Relaxed structures from a DFT study of gaseous W(NMe2); name: (dimethylamido)tungsten

They can include metastable forms and fragments. An ion may have rearranged or come apart. Learned potentials proposed many of the starting structures.

The neutral form of W(NMe2) (2 C, 6 H, 1 N and 1 W atoms, quartet), relaxed in ωB97X-D3(BJ):
10
pbc="F F F"
W 1.447 -1.728 0.954
C 0.446 0.051 -1.156
N 0.338 -0.403 0.223
C -0.709 0.263 0.982
H -0.492 -0.128 -1.693
H 0.671 1.123 -1.19
H 1.247 -0.489 -1.664
H -0.525 1.343 1.024
H -0.735 -0.125 2.002
H -1.688 0.092 0.518

The cation of W(NMe2) (2 C, 6 H, 1 N and 1 W atoms, charge +1, quintet), relaxed in ωB97X-D3(BJ):
10
pbc="F F F"
W 1.421 -1.732 0.908
C 0.442 0.057 -1.172
N 0.335 -0.407 0.214
C -0.703 0.26 1.005
H -0.506 -0.111 -1.688
H 0.675 1.125 -1.183
H 1.233 -0.484 -1.696
H -0.497 1.332 1.048
H -0.723 -0.138 2.022
H -1.678 0.097 0.541

The anion of W(NMe2) (2 C, 6 H, 1 N and 1 W atoms, charge -1, quintet), relaxed in ωB97X-D3(BJ):
10
pbc="F F F"
W 1.521 -1.843 0.971
C 0.42 0.064 -1.141
N 0.331 -0.407 0.212
C -0.689 0.261 0.97
H -0.522 -0.085 -1.703
H 0.656 1.144 -1.198
H 1.211 -0.477 -1.671
H -0.519 1.353 1.038
H -0.712 -0.135 1.99
H -1.697 0.124 0.534
